Relaxed surfaces of Cu4Si4As4SeS3 (R3m)

Miller indices refer to the conventional cell with roughly a = 7.6 Å, c = 18.8 Å. A slab's termination, or an adsorbate's site, needn't be the most stable one. Unless it was free, the lattice is the bulk crystal's, which may come from another functional.

A (0001) slab (8 As, 8 Cu, 6 S, 2 Se and 8 Si atoms), relaxed in r2SCAN with the first 16 atoms held:
32
Lattice="7.5942 0 0 -3.7971 6.5767 0 0 0 24.2031" pbc="T T F"
Si 0 2.194 9.898
Si 3.797 2.192 9.894
Si -1.897 5.48 9.898
Si 1.897 5.48 9.898
As 1.907 1.101 10.907
As 5.687 1.101 10.907
As 0 4.384 10.918
As 3.797 4.375 10.907
Cu 2.001 1.155 13.285
Cu 5.593 1.155 13.285
Cu 3.797 4.266 13.285
Cu 0 4.384 13.323
Se 0 0 13.882
S -1.887 3.295 14.002
S 1.887 3.295 14.002
S 0 6.563 14.002
Se 3.797 2.192 7.545
Cu 0 0 7.617
Cu -1.817 3.336 7.585
Cu 1.817 3.336 7.585
Cu 0 6.482 7.585
S 0 2.174 7.734
S -1.914 5.49 7.734
S 1.914 5.49 7.734
Si 3.797 0 16.148
Si -1.898 3.288 16.148
Si 1.898 3.288 16.148
Si 0 0 16.169
As 0 2.198 17.176
As 3.797 2.192 17.163
As -1.894 5.478 17.176
As 1.894 5.478 17.176

A (11-20) slab (12 As, 12 Cu, 9 S, 3 Se and 12 Si atoms), relaxed in r2SCAN:
48
Lattice="7.6059 0 0 0.0235 10.7481 0 0 0 25.5547" pbc="T T F"
S 3.596 6.719 6.768
As 7.429 6.506 6.942
Cu 1.759 7.645 7.595
Si 5.367 7.172 7.749
S 1.693 9.596 8.613
Se 5.641 3.931 8.8
As 1.956 3.985 8.808
Cu 3.872 5.592 8.828
Si 7.538 5.188 8.88
As 5.539 9.272 8.975
Cu 7.499 10.524 9.493
Si 3.419 10.068 9.717
Cu 2.027 8.272 10.603
As 3.765 1.389 10.838
Si 1.709 2.719 10.768
As 0.044 6.708 10.818
S 7.546 1.48 10.884
Cu 5.729 2.868 10.899
S 3.777 6.75 10.857
Si 5.576 7.929 10.938
Si 3.646 0.004 12.777
Cu 7.584 0.216 12.777
As 1.909 4.028 12.777
S 5.685 4.152 12.777
Si 7.492 5.316 12.777
Cu 3.824 5.496 12.777
Se 1.825 9.407 12.777
As 5.723 9.466 12.777
Si 5.576 7.929 14.616
As 3.765 1.389 14.717
S 7.546 1.48 14.671
Cu 5.729 2.868 14.656
As 0.044 6.708 14.737
S 3.777 6.75 14.697
Si 1.709 2.719 14.787
Cu 2.027 8.272 14.952
Si 3.419 10.068 15.838
Cu 7.499 10.524 16.062
As 5.539 9.272 16.58
As 1.956 3.985 16.747
Si 7.538 5.188 16.675
Cu 3.872 5.592 16.727
Se 5.641 3.931 16.754
S 1.693 9.596 16.942
Si 5.367 7.172 17.805
Cu 1.759 7.645 17.959
As 7.429 6.506 18.613
S 3.596 6.719 18.786

A (10-17) slab (20 As, 20 Cu, 15 S, 5 Se and 20 Si atoms), relaxed in r2SCAN with the first 34 atoms held:
80
Lattice="7.5942 0 0 -3.7971 16.5565 0 0 0 27.971" pbc="T T F"
Si 0 13.844 11.311
Si 3.797 13.844 11.307
As 0 1.741 12.021
As 3.797 1.736 12.008
S -1.887 9.999 12.027
S 1.887 9.999 12.027
Cu 0 8.734 12.247
Cu 3.797 8.83 12.327
Si 1.9 0.338 12.542
Si 5.694 0.338 12.542
As 1.89 4.775 13.25
As 5.704 4.775 13.25
S 3.797 13.066 13.269
Se 0 13.008 13.375
Cu -2.001 11.713 13.495
Cu 2.001 11.713 13.495
Si 0 3.383 13.779
Si 3.797 3.383 13.775
As 0 7.832 14.476
As 3.797 7.836 14.49
S -1.91 16.095 14.496
S 1.91 16.095 14.496
Cu 3.797 14.83 14.716
Cu 0 14.926 14.796
Si 1.897 6.434 15.011
Si 5.697 6.434 15.011
S 3.797 2.605 15.738
As -1.907 10.871 15.719
As 1.907 10.871 15.719
Se 0 2.547 15.844
Cu 2.001 1.252 15.963
Cu 5.593 1.252 15.963
Si 0 9.479 16.244
Si 3.797 9.479 16.248
As 0 6.349 7.024
As 3.797 6.335 6.995
Si 1.897 5.035 7.565
Si 5.697 5.035 7.565
As -1.884 9.278 8.292
As 1.884 9.278 8.292
Si 3.797 7.924 8.828
Si 0 7.901 8.88
S 1.897 3.914 9.391
S 5.697 3.914 9.391
As 3.797 12.25 9.522
As 0 12.254 9.516
Si -1.898 10.877 10.079
Si 1.898 10.877 10.079
Cu 0 3.184 10.196
Cu 3.797 3.165 10.173
S 0 6.963 10.801
As -1.9 15.26 10.753
As 1.9 15.26 10.753
Se 3.797 6.921 10.857
Cu 1.804 5.584 10.972
Cu 5.79 5.584 10.972
Cu 3.797 4.555 16.718
Cu 0 4.644 16.773
S 1.917 5.67 17.024
S 5.677 5.67 17.024
As 0 14.046 16.998
As 3.797 14.032 16.958
Si -1.899 12.643 17.416
Si 1.899 12.643 17.416
Cu 1.822 7.622 17.989
Cu 5.772 7.622 17.989
As 1.91 0.616 18.257
As 5.684 0.616 18.257
S 0 8.792 18.292
Se 3.797 8.731 18.456
Si 3.797 15.836 18.648
Si 0 15.834 18.696
Cu 0 10.818 19.173
Cu 3.797 10.914 19.263
S -1.876 11.941 19.473
S 1.876 11.941 19.473
Cu -1.929 13.961 20.399
Cu 1.929 13.961 20.399
S 3.797 15.095 20.661
Se 0 15.161 20.892

A (10-14) slab (12 As, 12 Cu, 9 S, 3 Se and 12 Si atoms), relaxed in r2SCAN with the first 24 atoms held:
48
Lattice="7.5942 0 0 0 10.7481 0 0 0 25.6661" pbc="T T F"
Cu 1.796 8.019 10.809
Cu 5.798 8.019 10.809
As 0 4.017 10.887
As 3.797 4.015 10.873
S 0 9.387 10.9
Se 3.797 9.306 10.99
Si 1.9 2.532 11.072
Si 5.694 2.532 11.072
Cu 0 0.024 12.714
Cu 3.797 0.098 12.813
S 1.887 1.305 12.79
S 5.707 1.305 12.79
As 1.89 6.688 12.78
As 5.704 6.688 12.78
Si 0 5.212 12.976
Si 3.797 5.212 12.972
Cu 2.001 2.636 14.612
Cu 5.593 2.636 14.612
S 3.797 4.004 14.703
As 0 9.381 14.676
As 3.797 9.383 14.69
Se 0 3.924 14.793
Si 1.897 7.898 14.875
Si 5.697 7.898 14.875
As 3.797 9.599 7.039
As 0 9.604 7.053
Si 1.897 8.195 7.28
Si 5.697 8.195 7.28
S 1.897 6.762 8.872
S 5.697 6.762 8.872
As 1.893 1.411 8.957
As 5.701 1.411 8.957
Si 0 10.688 9.213
Si 3.797 10.697 9.2
Cu 0 5.824 9.422
Cu 3.797 5.812 9.396
Cu 3.797 5.699 16.105
Cu 0 5.768 16.188
Si 0 0.021 16.704
Si 3.797 0.01 16.726
As 1.908 1.422 16.662
As 5.686 1.422 16.662
S 1.92 6.732 16.696
S 5.674 6.732 16.696
Cu 1.863 8.52 18.012
Cu 5.732 8.52 18.012
S 0 9.586 18.5
Se 3.797 9.6 18.715
